Relaxed point defects in Zn2Be2CdS5 (P21)

Each is one defect in a periodic cell, named by the atoms that it adds and removes. Nearby atoms may have rearranged, and its site needn't be the most stable one. Unless it was free, the lattice is the bulk crystal's, which may come from another functional.

P in place of one S atom (Be16Cd8PS39Zn16, charge +1), relaxed in r2SCAN+rVV10:
80
Lattice="-3.1693 6.0987 9.3628 3.1693 6.0987 -9.3628 -12.6595 0 0.0118" pbc="T T T"
Zn -7.423 6.123 -9.267
Zn -1.071 6.102 -9.303
S -2.229 5.558 -7.35
Be -4.292 6.111 -7.385
Be 2.02 6.125 -7.376
S -8.577 5.6 -7.326
S -5.393 5.384 -5.727
S 0.912 5.407 -5.702
Be -7.411 6.087 -5.622
Be -1.111 6.069 -5.615
S -7.397 8.203 -5.382
S -1.097 8.213 -5.309
Be -2.389 9.269 -4.195
S -8.377 5.159 -4.016
S -2.066 5.184 -3.975
Zn -10.496 6.076 -3.832
Zn -4.205 6.07 -3.847
Be -8.348 9.141 -3.794
Be -8.399 3.044 -3.726
Be -2.098 3.037 -3.74
S -10.345 8.432 -3.74
S -4.148 8.428 -3.674
Be -11.178 9.345 -2.12
S -7.274 2.546 -1.995
S -0.947 2.495 -2.027
Be -11.519 3.014 -1.968
Be -5.21 3.081 -1.984
S -7.268 8.619 -2.025
Be -5.188 9.204 -1.965
S -11.309 5.081 -1.917
S -5.048 5.175 -1.896
Cd -0.959 6.014 -1.896
Cd -7.39 6.097 -1.909
S -0.203 8.429 -1.319
S -4.269 2.293 -0.282
S -4.179 8.41 -0.299
S -10.62 2.297 -0.227
P -10.941 8.304 -0.219
Zn -2.093 3.053 -0.071
Zn -8.445 9.226 -0.144
Zn -8.442 3.046 -0.049
Zn -4.216 6.111 0.044
Zn -10.585 6.039 0.063
Zn -2.026 9.155 0.141
S -8.41 11.471 0.248
S -8.397 5.333 0.259
S -2.051 5.348 0.271
S -2.054 11.44 0.258
S -7.722 8.221 1.808
Cd -5.341 9.13 1.849
S -7.583 2.111 1.889
S -1.337 2.108 1.895
Cd -11.669 3.046 1.927
Cd -5.262 3.087 1.871
Be -7.488 6.124 1.949
S -11.741 5.537 2.043
S -5.403 5.607 1.996
Be -1.135 6.103 2.007
Cd -11.634 9.189 2.017
S -1.308 8.191 2.059
S -8.558 5.403 3.641
S -2.262 5.394 3.663
Be -10.587 6.079 3.739
Be -4.271 6.117 3.726
Zn -8.501 3.077 3.768
Zn -2.153 3.091 3.816
Zn -8.497 9.153 3.808
Zn -2.207 9.183 3.914
S -4.327 8.23 3.987
S -10.587 8.192 4.054
S -5.26 5.168 5.343
S -11.541 5.155 5.353
Zn -7.389 6.139 5.524
Zn -13.634 6.154 5.471
S -13.588 8.448 5.727
S -7.288 8.459 5.693
S -14.477 5.258 7.424
Cd -10.549 6.144 7.437
S -8.217 5.18 7.462
Cd -4.191 6.072 7.459

P in place of one S atom (Be16Cd8PS39Zn16, charge +3), loosely relaxed in r2SCAN+rVV10:
80
Lattice="-3.1693 6.0987 9.3628 3.1693 6.0987 -9.3628 -12.6595 0 0.0118" pbc="T T T"
Zn -7.49 6.083 -9.262
Zn -1.067 6.135 -9.294
S -8.567 5.442 -7.357
S -2.244 5.608 -7.355
Be 2.011 6.052 -7.403
Be -4.282 6.14 -7.333
S -5.423 5.4 -5.696
S 0.906 5.361 -5.734
Be -7.444 6.041 -5.641
Be -1.1 6.086 -5.623
S -7.447 8.162 -5.401
S -1.082 8.201 -5.352
S -2.096 5.148 -4.039
S -8.441 5.154 -4.019
Zn -10.536 6.102 -3.901
Be -2.08 3.044 -3.756
Zn -4.184 6.118 -3.837
Be -2.075 9.139 -3.782
Be -8.403 9.153 -3.843
Be -8.484 3.052 -3.7
S -4.062 8.439 -3.682
S -4.084 2.335 -3.556
S -10.416 8.421 -3.624
Be -11.755 9.326 -2.389
S -7.142 8.646 -2.225
S -0.968 2.518 -2.028
S -7.295 2.651 -1.97
Be -11.595 3.045 -2.039
S -11.445 5.157 -1.979
Cd -7.338 6.148 -2.028
S -0.948 8.603 -2.018
Be -5.101 9.206 -2.036
Be -5.178 3.1 -1.91
S -5.058 5.188 -1.892
Cd -1.14 6.089 -1.937
Zn -8.243 9.56 -0.55
S -10.711 2.32 -0.253
S -4.275 8.393 -0.292
S -4.297 2.318 -0.218
Zn -8.467 2.478 -0.071
Zn -2.111 3.042 -0.066
Zn -2.099 9.165 -0.053
Zn -10.808 5.421 0.111
Zn -4.249 6.111 0.055
S -2.075 11.436 0.239
S -8.376 11.656 0.193
S -2.083 5.334 0.256
S -8.586 6.046 0.27
P -9.232 8.044 0.803
S -1.333 2.049 1.881
Cd -5.266 3.087 1.945
S -1.229 8.201 1.859
Cd -5.187 9.237 1.855
S -7.608 2.148 1.963
Cd -11.725 2.999 1.973
S -5.444 5.595 1.993
Be -1.2 6.105 1.967
Cd -11.529 8.998 1.982
S -11.787 5.536 2.094
Be -7.436 6.138 2.178
S -7.629 8.266 2.178
S -2.274 5.379 3.637
S -8.596 5.362 3.7
Be -4.286 6.088 3.731
Zn -2.156 3.047 3.783
Be -10.586 6.079 3.802
Zn -2.161 9.136 3.791
Zn -8.521 3.043 3.884
S -4.303 8.209 3.963
Zn -8.549 9.237 4.109
S -10.593 8.175 4.16
S -5.236 5.155 5.339
S -11.607 5.155 5.354
Zn -13.714 6.11 5.495
Zn -7.33 6.112 5.553
S -13.639 8.422 5.701
Cd -10.441 6.224 7.295
Cd -4.245 6.116 7.439
S -14.533 5.136 7.466
S -8.189 5.182 7.478

P in place of one S atom (Be16Cd8PS39Zn16, atomic moments summing to 0.6 μB), relaxed in r2SCAN+rVV10:
80
Lattice="-3.1693 6.0987 9.3628 3.1693 6.0987 -9.3628 -12.6595 0 0.0118" pbc="T T T"
Zn -7.391 6.098 -9.33
Zn -1.069 6.104 -9.308
S -8.539 5.571 -7.359
S -2.223 5.584 -7.353
Be -4.293 6.132 -7.375
Be 2.036 6.103 -7.399
S -5.391 5.379 -5.709
S 0.939 5.377 -5.725
Be -7.408 6.076 -5.611
Be -1.086 6.082 -5.624
S -1.109 8.204 -5.365
S -7.43 8.193 -5.332
S -8.393 5.154 -4.005
S -2.064 5.16 -4.013
Be -2.059 3.04 -3.753
Zn -10.52 6.09 -3.832
Zn -4.184 6.105 -3.838
Be -2.107 9.138 -3.765
Be -8.4 3.038 -3.732
S -10.439 8.43 -3.673
S -4.125 8.438 -3.652
Be -8.419 9.127 -3.723
S -7.262 2.535 -2.004
S -0.939 2.53 -2.019
Be -11.527 3.058 -1.982
Be -5.19 3.073 -1.976
S -7.312 8.638 -1.967
S -0.984 8.64 -2.045
Be -11.587 9.195 -2.026
Be -5.219 9.165 -1.963
S -11.358 5.137 -1.895
S -5.045 5.167 -1.902
Cd -7.38 6.118 -1.9
Cd -1.009 6.12 -1.929
S -10.609 2.292 -0.262
S -4.273 2.3 -0.261
P -10.632 8.36 -0.345
S -4.28 8.397 -0.254
Zn -2.091 3.055 -0.06
Zn -2.101 9.151 -0.066
Zn -8.433 3.052 -0.05
Zn -8.498 9.2 0.021
Zn -10.604 6.115 0.102
Zn -4.235 6.103 0.053
S -2.051 5.351 0.242
S -2.057 11.443 0.248
S -8.404 5.344 0.266
S -8.369 11.488 0.263
S -7.63 2.122 1.912
S -1.295 2.096 1.89
Cd -11.618 3.022 1.925
Cd -5.299 3.066 1.907
S -7.599 8.213 1.919
S -1.224 8.207 1.865
Cd -5.283 9.173 1.918
S -11.735 5.526 2.047
S -5.398 5.578 2.002
Be -7.471 6.117 1.974
Be -1.127 6.1 1.964
Cd -11.543 9.158 1.96
S -2.241 5.389 3.632
S -8.568 5.386 3.653
Be -4.26 6.086 3.73
Zn -8.494 3.061 3.841
Zn -2.166 3.055 3.811
Be -10.59 6.061 3.759
Zn -2.112 9.145 3.81
Zn -8.452 9.144 3.853
S -10.569 8.184 4.041
S -4.238 8.209 3.996
S -5.248 5.161 5.334
S -11.574 5.149 5.37
Zn -13.692 6.107 5.514
Zn -7.362 6.106 5.52
S -13.585 8.433 5.705
S -7.249 8.436 5.719
S -14.564 5.183 7.441
Cd -10.529 6.12 7.441
Cd -4.234 6.121 7.429
S -8.205 5.157 7.462

P in place of one S atom (Be16Cd8PS39Zn16, charge +2, atomic moments summing to 0.6 μB), relaxed in r2SCAN+rVV10:
80
Lattice="-3.1693 6.0987 9.3628 3.1693 6.0987 -9.3628 -12.6595 0 0.0118" pbc="T T T"
Zn -7.394 6.09 -9.29
Zn -1.084 6.108 -9.299
S -2.224 5.581 -7.351
Be -4.301 6.102 -7.372
Be 2.049 6.132 -7.383
S -8.553 5.563 -7.336
S -5.407 5.393 -5.694
S 0.941 5.392 -5.73
Be -7.428 6.064 -5.608
Be -1.07 6.085 -5.624
S -1.063 8.2 -5.375
S -7.406 8.197 -5.288
Be -8.699 9.255 -4.178
S -2.044 5.15 -4.022
S -8.413 5.154 -3.996
Zn -4.149 6.078 -3.857
Zn -10.538 6.069 -3.839
Be -2.01 9.159 -3.796
Be -8.429 3.017 -3.714
Be -2.059 3.039 -3.721
S -3.982 8.417 -3.745
S -10.456 8.416 -3.649
Be -4.924 9.308 -2.203
S -7.266 2.503 -2
S -0.937 2.559 -1.989
Be -5.187 3.031 -1.961
Be -11.528 3.071 -1.956
S -0.918 8.6 -2.039
Be -11.505 9.191 -1.961
S -5.02 5.135 -1.921
S -11.361 5.162 -1.884
Cd -7.399 5.918 -1.878
Cd -1.034 6.076 -1.924
P -6.661 8.452 -1.364
S -10.593 2.28 -0.255
S -4.833 8.324 -0.283
S -4.276 2.297 -0.23
S -10.585 8.398 -0.249
Zn -8.421 3.025 -0.048
Zn -2.098 3.064 -0.043
Zn -1.716 9.282 -0.049
Zn -4.299 5.96 0.096
Zn -10.579 6.101 0.067
Zn -8.43 9.101 0.124
S -2.09 5.382 0.249
S -2.06 11.48 0.247
S -8.408 5.33 0.316
S -8.38 11.406 0.268
S -7.642 2.087 1.908
S -1.251 2.126 1.895
Cd -5.324 3.044 1.931
Cd -11.575 3.061 1.9
S -1.362 8.205 1.883
Cd -11.631 9.138 1.945
S -11.736 5.579 2.022
Be -7.486 6.094 2.039
Be -1.146 6.105 1.968
S -5.417 5.562 2.056
S -7.679 8.175 2.069
Cd -5.399 9.198 2.119
S -2.225 5.39 3.648
S -8.589 5.373 3.687
Zn -8.467 3.07 3.825
Zn -2.164 3.065 3.789
Be -10.601 6.089 3.751
Be -4.238 6.076 3.757
Zn -2.146 9.18 3.85
Zn -8.537 9.176 3.949
S -10.636 8.196 4.04
S -4.234 8.189 4.051
S -11.59 5.156 5.37
S -5.212 5.166 5.362
Zn -13.72 6.132 5.541
Zn -7.31 6.153 5.477
S -13.612 8.447 5.727
S -7.249 8.45 5.74
S -8.159 5.216 7.418
Cd -4.191 6.16 7.43
S -14.54 5.164 7.477
Cd -10.53 6.086 7.478

P in place of one S atom (Be36Cd18PS89Zn36, charge -1), relaxed in r2SCAN+rVV10:
180
Lattice="9.4902 -6.0987 9.351 -9.499 -6.0987 9.3688 -9.4902 -12.1974 -9.351" pbc="T T T"
S -8.548 -12.719 -7.335
Be -7.416 -12.216 -5.594
S -7.414 -10.093 -5.347
S -8.392 -13.137 -3.981
Zn -10.516 -12.183 -3.799
Zn -4.189 -12.188 -3.816
Zn -4.188 -6.089 -3.829
Be -8.403 -15.259 -3.731
S -4.084 -9.859 -3.654
S -13.601 -15.78 -1.99
S -7.269 -15.777 -2.002
Be -11.524 -15.252 -1.971
Be -5.199 -15.228 -1.971
S -7.239 -9.65 -2.007
Be -5.186 -9.135 -1.979
S -11.348 -13.183 -1.889
S -5.062 -13.133 -1.893
Cd -7.401 -12.145 -1.871
S -5.03 -7.036 -1.894
S -4.277 -15.999 -0.253
S -4.264 -9.897 -0.253
S -10.606 -16.024 -0.247
Zn -2.099 -15.244 -0.051
Zn -8.514 -9.164 -0.052
Zn -2.091 -9.146 -0.052
Zn -8.429 -15.253 -0.042
Zn -14.749 -15.239 -0.032
Zn -2.096 -3.045 -0.047
Zn -16.888 -18.289 0.077
Zn -10.563 -18.309 0.069
Zn -4.232 -18.293 0.063
Zn -4.233 -12.193 0.054
Zn -10.556 -12.12 0.068
Zn -4.228 -6.102 0.061
S -8.383 -12.985 0.284
S -2.051 -12.948 0.256
S -2.046 -6.85 0.26
S -13.949 -16.199 1.915
S -7.62 -16.202 1.911
S -1.286 -16.189 1.89
Cd -11.624 -15.23 1.921
Cd -5.303 -15.223 1.918
Cd 1.04 -15.227 1.927
S -7.598 -10.092 1.91
S -1.278 -10.085 1.903
Cd -5.297 -9.127 1.92
Cd 1.057 -9.136 1.918
S -1.288 -3.989 1.907
Cd 1.04 -3.033 1.92
S -11.719 -18.839 2.027
S -5.388 -18.821 2.021
Be -13.791 -18.291 1.997
Be -7.464 -18.292 1.99
Be -1.133 -18.282 1.984
S -11.727 -12.745 2.036
S -5.382 -12.716 2.014
S 0.944 -12.716 2.011
Be -7.464 -12.183 1.982
Be -1.131 -12.182 1.977
S -5.381 -6.615 2.022
S 0.943 -6.622 2.016
Be -1.13 -6.086 1.982
S -14.891 -19.008 3.676
S -8.561 -19.01 3.673
S -2.23 -19.004 3.661
S -8.569 -12.908 3.666
S -2.231 -12.908 3.65
Be -4.254 -12.211 3.748
S -2.228 -6.812 3.66
Be 2.077 -6.116 3.749
Be -10.586 -18.319 3.758
Be -4.255 -18.313 3.758
Zn -14.8 -15.24 3.85
Zn -8.485 -15.236 3.833
Zn -2.142 -15.243 3.83
Be -10.6 -12.208 3.751
Be 2.074 -12.214 3.752
Zn -8.501 -9.162 3.816
Zn -2.136 -9.144 3.84
Be -4.252 -6.115 3.754
Zn -2.144 -3.034 3.84
S -10.594 -16.198 4.01
S -4.267 -16.187 3.999
S -10.615 -10.088 4.018
S -4.252 -10.087 4.011
S 2.067 -10.09 4.015
S -4.258 -3.991 4.018
S 2.069 -3.991 4.008
S -11.568 -19.238 5.373
S -5.223 -19.234 5.382
S -11.568 -13.141 5.373
S -5.246 -13.133 5.353
S 1.089 -13.139 5.355
S -5.239 -7.043 5.36
S 1.099 -7.046 5.36
Zn -7.341 -18.295 5.543
Zn -7.363 -12.181 5.529
Zn -1.029 -12.187 5.529
Zn -7.362 -6.098 5.529
Zn -1.017 -6.103 5.534
Zn 5.303 -6.095 5.525
Be -11.572 -21.36 5.631
Be -5.239 -21.358 5.629
Be -11.567 -15.265 5.621
Be -5.263 -15.26 5.606
Be 1.093 -15.27 5.625
Be -5.246 -9.17 5.619
Be 1.09 -9.17 5.623
S -7.28 -15.962 5.702
S -0.936 -15.953 5.674
S -7.273 -9.853 5.71
S -0.932 -9.854 5.71
S 5.391 -9.858 5.711
S -0.932 -3.775 5.702
S 5.393 -3.761 5.703
S -4.142 -15.752 7.32
S -10.436 -21.866 7.364
Be -8.36 -21.332 7.396
S -10.434 -15.766 7.359
Be -8.36 -15.233 7.389
Be -2.051 -15.226 7.369
S -1.882 -13.117 7.448
Cd -10.531 -12.177 7.45
Cd -4.205 -12.193 7.448
S -10.439 -9.666 7.369
S -4.115 -9.674 7.355
S 2.224 -9.681 7.353
Be -8.364 -9.136 7.391
Be -2.037 -9.148 7.391
Be 4.293 -9.14 7.386
S -8.206 -19.237 7.475
Cd -10.528 -18.274 7.454
Cd -4.141 -18.255 7.467
S -8.204 -13.137 7.471
Cd 2.119 -12.203 7.451
S -1.878 -7.051 7.465
S -8.205 -7.038 7.475
S 4.451 -7.043 7.463
Cd -4.206 -6.092 7.451
Cd 2.122 -6.088 7.453
S -7.442 -22.095 9.118
S -7.439 -15.998 9.107
P -1.138 -15.997 9.065
S -7.447 -9.903 9.115
S -1.117 -9.925 9.104
S 5.217 -9.901 9.108
Zn -5.239 -15.264 9.313
Zn -5.268 -9.151 9.309
Zn 1.052 -9.164 9.3
Zn -7.385 -18.29 9.428
Zn -7.392 -12.203 9.427
Zn -1.065 -12.247 9.436
S -5.212 -19.046 9.62
S -5.221 -12.957 9.628
S 1.13 -12.941 9.631
S -5.224 -6.858 9.628
S 1.106 -6.867 9.622
S 7.437 -6.85 9.614
Cd -2.088 -15.25 11.19
S -4.472 -16.191 11.285
Be -4.297 -12.185 11.347
Be 2.03 -12.178 11.341
S -4.47 -10.087 11.267
S 1.87 -10.081 11.266
Cd -2.132 -9.161 11.276
Cd 4.197 -9.134 11.282
Be -4.294 -18.28 11.351
S -2.24 -12.705 11.4
S -5.407 -19.012 13.026
S -5.405 -12.908 13.026
S 0.923 -12.913 13.015
Be -1.101 -12.214 13.108
Zn -5.308 -15.243 13.198
Zn -5.315 -9.138 13.199
Zn 1.014 -9.139 13.197
S -1.099 -10.086 13.376
S -2.078 -13.138 14.727
Be -2.082 -15.267 14.977
S 2.227 -9.861 15.068
Cd -1.044 -12.18 16.807
